Relaxed point defects in LaNi2Pt3 (P6/mmm)

Each is one defect in a periodic cell, named by the atoms that it adds and removes. Nearby atoms may have rearranged, and its site needn't be the most stable one. Unless it was free, the lattice is the bulk crystal's, which may come from another functional.

One La vacancy (La7Ni16Pt24, net moment 0.9 μB), relaxed in r2SCAN:
47
Lattice="2.6824 -4.646 -8.1012 2.6824 -4.646 8.1012 -10.7295 0 0" pbc="T T T"
Pt -5.352 -4.644 -6.055
Pt -0.013 -4.648 -6.055
La 2.682 -4.646 -4.178
Ni -5.353 -6.188 -4.051
La -2.682 -4.646 -4.051
Ni -0.012 -3.104 -4.051
Ni -0.009 -6.2 -4.029
Ni -5.356 -3.092 -4.029
Pt 4.016 -6.955 -2.051
Pt 1.349 -2.337 -2.051
Pt -4.015 -6.958 -2.046
Pt -1.347 -6.972 -1.999
Pt 1.345 -6.971 -1.999
Pt -5.365 -4.651 -1.999
Pt 0 -4.641 -1.999
Pt -6.71 -2.321 -1.999
Pt -4.017 -2.319 -1.999
Pt -1.349 -2.334 -2.046
Ni -2.783 -7.801 0
Ni 2.788 -7.799 0
Ni -5.369 -6.314 0
Ni -0.003 -6.196 0
La -2.682 -4.646 0
La 2.682 -4.646 0
Ni -5.362 -3.096 0
Ni 0.004 -2.978 0
Ni -8.152 -1.493 0
Ni -2.582 -1.491 0
La -5.365 0 0
Pt -4.015 -6.958 2.046
Pt -1.347 -6.972 1.999
Pt 1.345 -6.971 1.999
Pt -5.365 -4.651 1.999
Pt 0 -4.641 1.999
Pt -6.71 -2.321 1.999
Pt -4.017 -2.319 1.999
Pt -1.349 -2.334 2.046
Pt 4.016 -6.955 2.051
Pt 1.349 -2.337 2.051
Ni -0.009 -6.2 4.029
Ni -5.356 -3.092 4.029
Ni -5.353 -6.188 4.051
La -2.682 -4.646 4.051
Ni -0.012 -3.104 4.051
La 2.682 -4.646 4.178
Pt -5.352 -4.644 6.055
Pt -0.013 -4.648 6.055

One Pt vacancy (La8Ni16Pt23, net moment 0.2 μB), relaxed in r2SCAN:
47
Lattice="2.6824 -4.646 -8.1012 2.6824 -4.646 8.1012 -10.7295 0 0" pbc="T T T"
Pt 0 -4.646 -6.112
Ni -5.296 -6.352 -4.071
La -7.985 -4.694 -4.084
La -2.744 -4.598 -4.084
Ni -5.433 -2.94 -4.071
Ni -0.058 -6.132 -4.046
Ni 0.058 -3.16 -4.046
Pt 1.343 -6.965 -2.071
Pt -5.365 -4.646 -2.135
Pt -1.343 -2.327 -2.071
Pt -6.702 -6.96 -2.018
Pt -1.346 -6.975 -2.004
Pt 0 -4.646 -1.979
Pt -9.384 -2.317 -2.004
Pt -4.027 -2.332 -2.018
Pt -4.018 -6.964 -1.942
Pt -6.712 -2.328 -1.942
La 5.328 -9.258 0.003
Ni -2.648 -7.925 0.045
Ni 2.647 -7.682 0.003
Ni 0.036 -6.258 0.01
Ni -5.406 -6.08 0.003
La -2.651 -4.683 -0.008
La 2.651 -4.609 -0.008
Ni -5.323 -3.212 0.003
Ni -0.036 -3.034 0.01
Ni -2.647 -1.61 0.003
Ni -8.081 -1.367 0.045
La -5.328 -0.034 0.003
Pt -3.996 -7.001 1.947
Pt -6.733 -2.291 1.947
Pt -6.692 -6.976 2.021
Pt -1.371 -7.013 2.016
Pt 0 -4.646 1.993
Pt -9.359 -2.279 2.016
Pt -4.038 -2.316 2.021
Pt 1.334 -6.978 2.075
Pt -5.365 -4.646 2.109
Pt -1.334 -2.314 2.075
Ni -0.057 -6.154 4.047
Ni 0.057 -3.138 4.047
Ni -5.291 -6.303 4.051
La 2.7 -4.71 4.062
La -2.7 -4.582 4.062
Ni -5.438 -2.989 4.051
Pt -5.365 -4.646 6.009
Pt 0 -4.646 6.113
